Relaxed surfaces of LiW4P15Si9 (P-3m1)

Miller indices refer to the conventional cell with roughly a = 6.9 Å, c = 25.6 Å. A slab's termination, or an adsorbate's site, needn't be the most stable one. Unless it was free, the lattice is the bulk crystal's, which may come from another functional.

A (11-20) slab (8 Li, 120 P, 72 Si and 32 W atoms), relaxed in r2SCAN+rVV10 with the first 88 atoms held:
232
Lattice="11.9504 0 0 0 26.2212 0 0 0 28.5392" pbc="T T F"
Li 0 0 12.575
P 7.967 1.81 12.575
P 1.977 1.865 12.575
Si 3.983 2.862 12.575
Si 9.935 2.891 12.575
P 3.983 5.125 12.575
P 9.942 5.113 12.575
W 1.978 6.51 12.575
W 7.967 6.537 12.575
P 9.968 7.944 12.575
Si 3.983 7.995 12.575
Si 9.956 10.186 12.575
Si 3.983 10.299 12.575
P 7.967 11.223 12.575
P 1.956 11.256 12.575
Li 0 13.111 12.575
P 3.983 14.998 12.575
P 9.994 14.966 12.575
Si 7.967 15.922 12.575
Si 1.995 16.035 12.575
Si 7.967 18.226 12.575
P 1.983 18.277 12.575
W 3.983 19.684 12.575
W 9.972 19.711 12.575
P 2.008 21.108 12.575
P 7.967 21.096 12.575
Si 2.016 23.33 12.575
Si 7.967 23.359 12.575
P 3.983 24.412 12.575
P 9.974 24.356 12.575
P 4.987 1.865 14.313
P 10.962 1.865 14.287
Si 1.008 2.891 14.321
Si 6.983 2.891 14.279
P 1.004 5.113 14.315
P 6.979 5.113 14.286
W 4.986 6.51 14.312
W 10.961 6.51 14.289
P 0.991 7.944 14.293
P 6.967 7.944 14.308
Si 0.997 10.186 14.303
Si 6.973 10.186 14.298
P 4.997 11.256 14.331
P 10.972 11.256 14.27
P 0.978 14.966 14.27
P 6.953 14.966 14.331
Si 4.978 16.035 14.298
Si 10.953 16.035 14.303
P 4.984 18.277 14.308
P 10.959 18.277 14.293
W 0.989 19.711 14.289
W 6.964 19.711 14.312
P 4.971 21.108 14.286
P 10.946 21.108 14.315
Si 4.967 23.33 14.279
Si 10.942 23.33 14.321
P 0.988 24.356 14.287
P 6.964 24.356 14.313
Li 5.975 0 16.025
P 1.992 1.81 16.025
P 7.952 1.865 16.025
Si 3.959 2.891 16.025
Si 9.959 2.862 16.025
P 3.967 5.113 16.025
P 9.959 5.125 16.025
W 1.992 6.537 16.025
W 7.954 6.51 16.025
P 3.992 7.944 16.025
Si 9.959 7.995 16.025
Si 3.98 10.186 16.025
Si 9.959 10.299 16.025
P 1.992 11.223 16.025
P 7.931 11.256 16.025
Li 5.975 13.111 16.025
P 4.019 14.966 16.025
P 9.959 14.998 16.025
Si 1.992 15.922 16.025
Si 7.97 16.035 16.025
Si 1.992 18.226 16.025
P 7.958 18.277 16.025
W 3.997 19.711 16.025
W 9.959 19.684 16.025
P 1.992 21.096 16.025
P 7.983 21.108 16.025
Si 7.991 23.33 16.025
Si 1.992 23.359 16.025
P 3.999 24.356 16.025
P 9.959 24.412 16.025
P 2.709 5.551 6.679
P 4.264 20.828 6.721
P 7.034 23.794 7.006
P 11.249 3.85 7.116
P 7.22 15.086 7.094
P 1.167 24.308 7.116
P 4.822 1.891 7.158
P 4.885 11.138 7.172
P 0.995 14.809 7.165
Si 0.233 10.329 7.44
P 6.682 7.802 7.48
P 4.809 17.986 7.523
P 11.114 18.312 7.505
P 6.687 5.118 7.595
P 11.174 21.069 7.632
P 0.539 8.077 7.664
Si 5.397 22.438 7.681
Si 6.548 2.989 7.789
W 4.619 6.363 7.769
Si 6.542 9.927 7.786
Si 11.425 16.182 7.811
Si 11.437 23.205 7.827
Li 5.74 25.836 7.822
Si 1.372 4.228 7.934
Si 5.421 15.895 7.86
W 6.189 19.976 7.951
W 11.375 6.135 8.097
Si 2.692 17.812 8.338
W 1.079 19.568 8.329
Li 6.282 13.003 8.413
P 1.856 2.16 8.82
P 8.086 1.827 8.909
Si 10.237 10.193 8.947
Si 3.849 10.293 8.945
P 8.09 11.123 8.883
Si 2.139 15.623 8.851
Si 7.963 23.368 8.948
P 4.211 24.051 8.875
Si 10.039 3.023 8.986
P 1.78 11.22 8.961
P 9.936 15.029 9.008
Si 7.942 16.117 8.967
P 7.893 18.392 9.044
Si 2.03 23.535 8.957
P 9.966 24.425 8.988
Si 4.019 2.7 9.059
Si 9.899 7.911 9.106
P 4.135 14.588 9.112
W 1.852 6.442 9.228
P 3.83 8.012 9.247
P 7.969 21.126 9.174
W 7.79 6.545 9.282
W 9.996 19.703 9.255
W 4.099 19.778 9.32
P 3.888 4.949 9.447
P 9.674 5.14 9.44
P 2.173 21.32 9.366
Si 6.984 10.301 10.748
P 4.917 11.247 10.734
P 10.931 1.897 10.766
Si 1.008 2.82 10.793
Si 7.019 2.762 10.765
Si 1.008 10.261 10.8
P 10.939 11.201 10.847
P 1.067 15.043 10.79
P 7.037 14.993 10.751
Si 4.996 15.891 10.809
Si 10.97 15.965 10.79
Si 5.024 23.449 10.844
Si 10.963 23.452 10.769
P 1.055 24.396 10.84
P 7.048 24.383 10.794
P 4.987 1.757 10.855
P 6.946 5.027 10.947
W 5.009 6.512 10.894
W 10.997 6.498 10.939
P 0.983 7.999 10.935
P 6.941 8.044 10.935
P 4.957 18.177 10.943
P 10.921 18.215 10.916
W 0.891 19.738 10.874
W 6.874 19.699 10.901
P 10.92 21.202 10.922
P 0.971 5.032 10.996
P 4.999 21.207 11.026
P 0.919 4.978 17.407
W 0.602 19.739 17.499
W 11.246 6.592 17.586
P 1.112 8.113 17.582
P 10.852 18.038 17.583
W 6.96 19.722 17.648
P 10.784 21.319 17.577
P 6.853 5.024 17.721
Si 1.024 2.84 17.771
Si 6.901 2.796 17.834
W 4.885 6.443 17.762
Si 1.055 10.33 17.8
P 10.962 11.192 17.812
P 6.953 15.003 17.807
P 5.062 18.228 17.762
P 1.022 24.436 17.806
P 7.042 7.783 17.918
P 5.001 11.014 17.924
Si 10.97 15.798 17.88
Si 4.906 15.996 17.914
Si 4.838 23.221 17.906
Si 10.913 23.524 17.858
P 6.944 24.116 17.892
P 10.842 2.15 18.029
P 4.768 2.171 18.014
Si 7.133 10.108 17.971
P 1.184 15.15 17.969
P 4.849 20.959 17.953
W 8.896 6.071 18.439
W 2.931 19.29 18.436
Li 9.05 12.888 18.772
Si 8.552 18.272 18.824
Li 9.264 0.157 18.931
Si 4.087 4.33 18.865
Si 9.439 3.728 19.021
Si 2.287 23.065 19.043
W 1.963 6.406 19.101
Si 2.265 16.863 19.067
Si 3.738 8.052 19.241
Si 8.423 16.022 19.153
W 10.506 19.67 19.245
Si 8.35 22.925 19.198
Si 10.194 9.94 19.513
P 8.211 20.763 19.536
P 1.55 21.023 19.508
P 2.055 3.898 19.571
P 10.248 7.666 19.571
P 7.971 2.211 19.66
P 1.792 10.965 19.775
P 10.173 14.93 19.755
P 0.84 18.551 19.824
P 4.019 24.093 19.759
P 10.057 24.127 19.792
Si 4.05 10.251 19.932
P 8.143 10.788 19.86
P 3.93 15.613 19.857
P 4.214 6.078 20.342
P 0.341 7.499 20.474
P 0.263 9.756 20.855

A (11-21) slab (8 Li, 120 P, 72 Si and 32 W atoms), relaxed in r2SCAN+rVV10 with the first 83 atoms held:
232
Lattice="11.9504 0 0 5.9752 26.4472 0 0 0 28.191" pbc="T T F"
W 4.986 5.781 11.628
W 9.959 19.066 11.648
W 10.961 5.778 11.651
W 15.947 19.093 11.651
P 6.967 7.202 11.819
P 12.942 7.2 11.834
P 7.983 20.478 11.834
P 13.942 20.466 11.832
Si 6.973 9.424 12.122
Si 12.948 9.425 12.116
Si 7.991 22.68 12.123
Si 13.942 22.709 12.127
P 4.997 10.488 12.228
P 10.972 10.48 12.289
P 15.949 23.698 12.257
P 9.959 23.753 12.264
Li 5.975 25.547 12.5
P 1.977 0.949 12.744
P 7.967 0.894 12.737
P 6.953 14.167 12.712
P 12.929 14.159 12.773
Si 3.983 1.938 12.874
Si 9.935 1.967 12.878
Si 4.978 15.222 12.885
Si 10.953 15.223 12.879
P 3.983 4.181 13.169
P 9.942 4.169 13.167
P 4.984 17.447 13.167
P 10.959 17.445 13.182
W 1.978 5.554 13.35
W 6.964 18.869 13.35
W 7.967 5.581 13.353
W 12.94 18.866 13.373
Si 3.983 7.027 13.543
P 9.968 6.976 13.537
P 10.946 20.255 13.53
P 4.971 20.251 13.558
Si 9.956 9.199 13.829
Si 3.983 9.311 13.844
Si 10.942 22.458 13.813
Si 16.918 22.453 13.854
P 7.967 10.227 13.964
P 13.907 10.259 13.969
P 6.964 23.475 13.954
P 12.939 23.471 13.98
Li 11.95 12.099 14.211
P 10.962 0.726 14.441
P 4.987 0.723 14.467
P 9.994 13.938 14.453
P 3.983 13.97 14.457
Si 1.008 1.739 14.609
Si 6.983 1.744 14.567
Si 7.967 14.886 14.577
Si 13.945 14.998 14.592
P 1.004 3.942 14.892
P 6.979 3.946 14.863
Si 7.967 17.17 14.878
P 13.933 17.221 14.885
W 10.961 5.331 15.048
W 4.986 5.328 15.071
W 9.972 18.643 15.072
W 15.934 18.616 15.068
P 12.942 6.752 15.239
P 6.967 6.75 15.255
P 7.967 20.016 15.252
P 13.959 20.028 15.254
Si 6.973 8.975 15.537
Si 12.948 8.974 15.542
Si 13.966 22.23 15.544
Si 7.967 22.259 15.547
P 10.972 10.038 15.648
P 4.997 10.03 15.709
P 9.974 23.248 15.677
P 15.934 23.303 15.685
Li 11.95 25.097 15.921
P 12.929 13.717 16.132
P 1.992 0.444 16.157
P 7.952 0.499 16.164
P 6.953 13.709 16.193
Si 3.959 1.517 16.298
Si 9.959 1.488 16.294
Si 4.978 14.773 16.3
Si 10.953 14.772 16.305
P 10.849 1.841 7.282
P 10.353 14.928 7.283
P 4.907 1.922 7.363
P 4.015 14.715 7.359
P 7.287 20.889 7.628
P 13.011 4.953 7.916
P 7.314 4.925 8.031
Si 7.954 17.854 7.973
Si 12.556 2.852 8.08
Si 8.523 15.625 8.091
Si 14.422 15.984 8.128
P 14.058 18.123 8.085
Si 6.681 2.842 8.177
P 9.092 7.491 8.322
P 10.811 10.746 8.401
P 10.102 23.639 8.372
P 12.824 7.639 8.542
P 4.984 10.563 8.591
P 5.775 17.587 8.612
P 14.236 20.816 8.597
P 16.11 24.136 8.577
Li 10.191 26.135 8.65
W 10.948 6.082 8.681
W 9.147 19.865 8.757
Si 8.335 22.388 8.846
Li 10.959 13.064 8.936
Si 6.456 8.999 9.07
Si 12.544 9.705 9.125
Si 5.164 15.458 9.075
W 16.036 19.134 9.101
Si 14.443 22.918 9.11
P 7.947 1.307 9.189
P 2.053 1.555 9.2
P 7.118 14.325 9.237
P 12.916 14.72 9.178
Si 10.941 15.873 9.243
Si 10.048 2.125 9.287
Si 4.053 2.641 9.271
W 6.046 6.495 9.358
P 4.085 4.868 9.56
P 10.852 18.096 9.572
P 10.144 4.267 9.952
W 1.987 6.026 9.975
W 7.06 19.301 10.004
W 12.948 19.32 9.971
W 8.418 5.881 10.125
P 3.911 7.494 10.201
P 10.953 20.763 10.168
Si 3.958 9.727 10.342
Si 10.003 9.953 10.3
P 7.793 10.44 10.273
Li 5.879 12.298 10.346
P 5.143 20.811 10.294
Si 10.941 23.005 10.303
Si 16.954 23.062 10.284
P 7.155 23.722 10.34
Si 10.131 7.7 10.363
P 13.909 10.754 10.536
P 12.989 23.947 10.473
P 4.913 1.295 10.922
P 4.142 14.518 10.91
P 10.043 14.579 10.935
P 10.984 1.072 11.061
Si 1.011 2.134 11.119
Si 7 2.106 11.104
Si 13.978 15.299 11.095
Si 7.958 15.358 11.109
P 7.017 4.342 11.45
P 1.036 4.351 11.469
P 7.957 17.598 11.518
Si 13.927 17.58 11.459
P 4.012 3.683 16.492
P 10.947 16.963 16.473
P 9.94 3.725 16.555
W 7.879 5.126 16.685
P 4.916 16.989 16.747
W 6.974 18.413 16.67
W 2.108 5.156 16.758
W 12.805 18.48 16.778
P 4.059 6.661 16.872
P 10.879 19.913 16.906
Si 9.891 6.59 16.987
P 4.884 19.811 16.973
Si 3.984 8.888 17.333
Si 9.945 8.89 17.319
Si 10.934 22.105 17.322
Si 16.868 22.062 17.314
P 13.909 9.866 17.389
P 12.934 23.112 17.374
P 7.882 9.766 17.461
P 7.012 22.861 17.497
P 9.972 13.346 17.793
P 10.949 0.2 17.912
P 4.991 0.484 18.044
P 1.198 3.343 18.042
P 4.264 13.481 17.985
Si 1.048 1.12 18.082
Si 14.017 14 18.146
Si 8.025 14.422 18.069
P 8.103 16.66 18.09
Si 7.091 1.38 18.156
W 11.374 4.9 18.173
W 4.987 4.915 18.26
W 9.989 18.143 18.33
W 15.486 18.285 18.411
P 7.08 3.619 18.463
P 13.076 6.586 18.491
Li 6.248 11.837 18.489
P 13.828 19.929 18.522
P 6.885 6.326 18.644
P 7.902 19.313 18.722
Si 14.285 16.12 18.941
W 6.061 17.634 18.975
W 9.016 5.172 19.134
Si 12.915 8.775 19.119
Si 7.889 21.517 19.136
Si 7.03 8.478 19.169
P 5.047 9.576 19.248
Si 11.369 14.308 19.227
Si 13.853 22.072 19.174
P 9.875 22.619 19.248
P 15.944 22.927 19.218
Si 9.665 1.385 19.303
P 10.75 9.356 19.346
Si 5.462 14.99 19.307
W 12.803 17.939 19.297
Si 3.632 1.543 19.505
Si 3.36 6.204 19.543
Li 7.735 24.391 19.673
P 12.954 12.962 19.779
P 11.023 16.394 19.785
P 7.931 0.274 19.878
W 1.468 4.732 19.923
P 1.836 0.432 20.013
P 10.417 3.358 20.003
P 7.156 13.758 19.973
P 3.78 3.657 20.052
Si 9.669 7.475 20.135
P 4.793 19.315 20.219
Si 5.299 21.427 20.215
Si 3.457 8.401 20.266
P 4.082 16.427 20.335
Si 11.348 21.293 20.306
P 10.944 19.176 20.364
P 11.13 5.732 20.62
P 8.004 8.542 21.144
P 13.744 9.437 21.061
P 7.093 22.242 21.073
P 12.971 22.43 21.125

A (11-22) slab (8 Li, 120 P, 72 Si and 32 W atoms), relaxed in r2SCAN+rVV10 with the first 86 atoms held:
232
Lattice="11.9504 0 0 0 27.1138 0 0 0 27.7617" pbc="T T F"
Si 7.967 15.398 11.444
Si 3.959 1.918 11.465
Si 9.959 1.89 11.457
Si 1.995 15.507 11.473
Si 10.942 23.006 11.641
Si 0.997 9.411 11.656
Si 6.973 9.413 11.65
Si 4.967 22.995 11.682
P 10.972 10.454 11.895
P 0.988 23.99 11.935
P 6.964 23.997 11.91
P 3.967 4.067 12.03
P 9.959 4.078 12.033
P 4.997 10.438 11.955
Si 7.967 17.626 12.031
P 1.983 17.675 12.044
W 1.992 5.444 12.392
W 7.954 5.418 12.386
W 3.983 19.036 12.402
W 9.972 19.062 12.409
P 3.992 6.805 12.751
Si 9.959 6.854 12.763
P 0.978 14.042 12.839
P 2.008 20.413 12.764
P 7.967 20.402 12.761
P 4.987 0.49 12.859
P 10.962 0.484 12.884
P 6.953 14.026 12.899
Si 1.008 1.485 13.113
Si 4.978 15.069 13.139
Si 10.953 15.067 13.144
Si 6.983 1.474 13.153
Si 3.98 8.973 13.321
Si 9.959 9.082 13.35
Si 2.016 22.562 13.329
Si 7.967 22.59 13.337
P 1.992 9.976 13.585
P 7.931 10.007 13.593
P 3.983 23.608 13.605
P 9.974 23.554 13.591
P 1.004 3.632 13.684
P 6.979 3.624 13.712
P 4.984 17.234 13.719
P 10.959 17.238 13.704
W 4.986 4.982 14.042
W 10.961 4.976 14.065
Li 5.975 11.801 14.065
W 0.989 18.626 14.066
W 6.964 18.62 14.088
Li 0 25.358 14.065
P 0.991 6.364 14.426
P 6.967 6.368 14.411
P 4.971 19.978 14.418
P 10.946 19.971 14.446
P 1.977 0.048 14.54
P 4.019 13.595 14.537
P 9.959 13.627 14.546
P 7.967 27.108 14.526
Si 3.983 1.012 14.794
Si 9.935 1.04 14.801
Si 1.992 14.52 14.781
Si 7.97 14.629 14.809
Si 0.997 8.535 14.987
Si 6.973 8.534 14.992
Si 4.967 22.128 14.977
Si 10.942 22.118 15.018
P 4.997 9.576 15.232
P 0.988 23.119 15.246
P 10.972 9.561 15.291
P 6.964 23.112 15.271
P 3.983 3.201 15.369
P 9.942 3.189 15.366
Si 1.992 16.748 15.367
P 7.958 16.797 15.38
W 1.978 4.54 15.722
W 7.967 4.566 15.729
W 3.997 18.185 15.745
W 9.959 18.158 15.738
P 9.968 5.927 16.087
Si 3.983 5.976 16.1
P 1.992 19.524 16.097
P 7.983 19.535 16.1
P 0.978 13.148 16.235
P 6.953 13.164 16.176
P 4.987 26.72 16.221
P 10.962 26.726 16.195
P 4.573 21.071 6.909
P 10.496 21.089 6.928
P 7.285 7.656 7.085
P 1.699 7.845 7.125
P 7.859 2.197 7.613
P 4.18 15.485 7.632
P 10.097 15.583 7.617
P 1.915 1.789 7.673
P 7.004 23.097 7.847
P 0.979 23.103 7.857
P 4.849 10.714 8.036
W 0.643 20.561 8.047
W 11.685 6.987 8.094
P 10.834 10.782 8.106
W 6.664 20.568 8.054
W 5.373 6.766 8.187
Si 3.699 2.808 8.335
Si 9.652 3.058 8.426
Si 0.521 9.329 8.441
Li 5.183 13.157 8.428
Si 2.368 16.398 8.371
Si 8.352 16.483 8.429
Si 4.956 22.604 8.425
Si 6.428 9.197 8.47
Si 10.887 22.598 8.472
P 9.915 5.232 8.567
Si 2.168 18.644 8.61
P 3.858 4.937 8.708
P 8.104 18.66 8.704
Li 2.971 26.84 8.886
W 10.315 20.039 9.209
W 4.368 20.067 9.19
W 1.85 6.365 9.251
W 7.649 6.351 9.282
P 10.889 1.471 9.428
P 6.993 15.002 9.412
P 4.992 1.41 9.497
P 1.007 15.002 9.475
Si 1.027 2.304 9.644
Si 7.073 2.289 9.632
P 9.865 7.635 9.59
Li 11.895 12.536 9.644
Si 10.903 15.948 9.634
Si 4.959 15.963 9.639
Si 3.816 7.861 9.704
P 2.218 21.171 9.748
P 8.202 21.195 9.778
Si 9.928 9.856 9.899
Si 3.944 10.12 9.938
P 7.759 10.516 9.88
P 1.756 10.637 9.939
P 4.072 24.151 9.902
P 10.064 24.198 9.904
Si 1.947 23.352 9.957
Si 7.973 23.366 9.952
P 1.043 4.408 10.394
P 7.027 4.378 10.414
P 10.953 18.05 10.4
P 4.985 18.07 10.373
W 5.098 5.808 10.775
W 11.042 5.822 10.777
W 0.964 19.461 10.831
W 6.939 19.472 10.827
Li 5.894 26.127 10.913
P 1.978 0.906 11.167
P 7.955 0.905 11.196
P 10.016 14.502 11.16
P 4.013 14.565 11.17
P 0.957 7.251 11.262
P 6.954 7.254 11.301
P 5.035 20.855 11.3
P 11.023 20.858 11.292
Si 7.011 0.448 16.491
Si 1.036 0.51 16.521
Si 4.953 14.083 16.492
Si 10.946 14.104 16.466
Si 9.95 8.135 16.702
Si 7.984 21.719 16.713
P 6.971 2.646 16.845
Si 3.983 8.229 16.752
P 4.999 16.295 16.776
Si 1.985 21.723 16.752
P 10.989 16.289 16.908
P 0.968 2.687 16.959
P 1.922 9.11 16.974
P 7.934 9.071 16.959
P 4.023 22.654 16.964
P 9.988 22.686 16.974
W 11.027 4.148 17.246
W 5.118 4.13 17.273
W 6.875 17.737 17.339
W 0.892 17.798 17.343
P 1.01 5.559 17.716
P 4.966 19.182 17.728
P 6.994 5.596 17.8
P 10.91 19.169 17.763
Si 9.862 0.285 18.002
Si 4.028 0.241 18.217
P 3.975 12.927 18.173
P 10.058 12.903 18.168
Si 7.909 13.556 18.227
Si 1.92 13.866 18.196
P 7.902 26.379 18.219
P 2.127 16.077 18.448
P 1.88 26.618 18.366
P 3.991 2.46 18.511
P 9.785 2.469 18.506
Si 1.062 7.656 18.503
Si 6.963 7.757 18.547
Si 8.015 15.864 18.535
Si 4.968 21.264 18.507
Si 10.915 21.284 18.525
P 10.97 8.601 18.691
P 4.946 8.769 18.741
Li 0.049 11.082 18.716
W 4.123 17.232 18.744
P 7.01 22.194 18.705
P 0.996 22.271 18.715
W 7.602 3.492 18.942
W 2.026 3.694 18.927
Si 9.466 5.111 18.887
W 10.063 17.185 18.909
Si 1.01 1.395 19.332
P 4.056 5.062 19.323
P 2.12 18.629 19.343
P 8.074 18.58 19.33
Si 3.611 7.173 19.547
Si 5.495 13.987 19.461
Si 2.421 20.762 19.544
Li 4.849 24.044 19.508
Si 6.746 0.615 19.633
Si 11.103 14.293 19.609
Si 8.41 20.695 19.626
Si 9.467 7.292 19.691
P 6.9 12.402 19.792
P 6.049 16.212 19.78
P 10.812 1.002 19.885
P 0.972 13.158 20.049
P 4.941 26.555 20.044
P 1.845 7.896 20.531
P 7.799 8.3 20.529
P 10.112 21.574 20.549
P 4.145 21.66 20.502
P 10.463 15.963 20.827
P 7.192 2.333 20.886
P 1.33 2.887 20.943
